Relaxed surfaces of BaCaB4C4 (P4/nbm)

Miller indices refer to the conventional cell with roughly a = 5.4 Å, c = 8.2 Å. A slab's termination, or an adsorbate's site, needn't be the most stable one. Unless it was free, the lattice is the bulk crystal's, which may come from another functional.

A (001) slab (16 B, 4 Ba, 16 C and 4 Ca atoms), relaxed in r2SCAN:
40
Lattice="5.3844 0 0 0 5.3844 0 0 0 32.2153" pbc="T T F"
Ba 2.692 2.692 8.217
B 3.458 0.734 10.174
C 1.842 0.856 10.183
C 4.528 1.842 10.183
B 0.734 1.926 10.174
C 0.856 3.543 10.183
B 4.651 3.458 10.174
C 3.543 4.528 10.183
B 1.926 4.651 10.174
Ca 0 0 11.974
Ca 2.692 2.692 12.028
B 1.94 0.749 13.824
C 3.546 0.853 13.83
C 0.853 1.838 13.83
B 4.635 1.94 13.824
B 0.749 3.444 13.824
C 4.531 3.546 13.83
C 1.838 4.531 13.83
B 3.444 4.635 13.824
Ba 0 0 16.105
Ba 2.692 2.692 16.11
B 3.441 0.752 18.391
C 1.839 0.854 18.385
C 4.53 1.839 18.385
B 0.752 1.943 18.391
B 4.632 3.441 18.391
C 0.854 3.546 18.385
C 3.546 4.53 18.385
B 1.943 4.632 18.391
Ca 0 0 20.187
Ca 2.692 2.692 20.241
B 1.958 0.766 22.042
C 3.549 0.851 22.033
C 0.851 1.836 22.033
B 4.619 1.958 22.042
B 0.766 3.426 22.042
C 4.534 3.549 22.033
C 1.836 4.534 22.033
B 3.426 4.619 22.042
Ba 0 0 23.999

A (001) slab (16 B, 4 Ba, 16 C and 4 Ca atoms), relaxed in r2SCAN with the first 12 atoms held:
40
Lattice="5.3844 0 0 0 5.3844 0 0 0 29.9372" pbc="T T F"
Ca 0 0 12.004
Ca 2.692 2.692 12.004
B 1.942 0.751 13.825
C 3.546 0.854 13.83
C 0.854 1.838 13.83
B 4.634 1.942 13.825
B 0.751 3.443 13.825
C 4.531 3.546 13.83
C 1.838 4.531 13.83
B 3.443 4.634 13.825
Ba 0 0 16.108
Ba 2.692 2.692 16.108
Ba 0 0 8.048
Ba 2.692 2.692 8.048
B 3.441 0.749 10.131
C 1.832 0.861 10.127
C 4.524 1.832 10.127
B 0.749 1.944 10.131
B 4.636 3.441 10.131
C 0.861 3.553 10.127
C 3.553 4.524 10.127
B 1.944 4.636 10.131
B 3.444 0.751 18.367
C 1.839 0.853 18.354
C 4.531 1.839 18.354
B 0.751 1.941 18.367
B 4.633 3.444 18.367
C 0.853 3.545 18.354
C 3.545 4.531 18.354
B 1.941 4.633 18.367
Ca 0 0 20.245
Ca 2.692 2.692 20.245
C 3.531 0.839 21.932
C 0.839 1.853 21.932
C 4.545 3.531 21.932
C 1.853 4.545 21.932
B 1.942 0.75 21.991
B 4.634 1.942 21.991
B 0.75 3.443 21.991
B 3.443 4.634 21.991
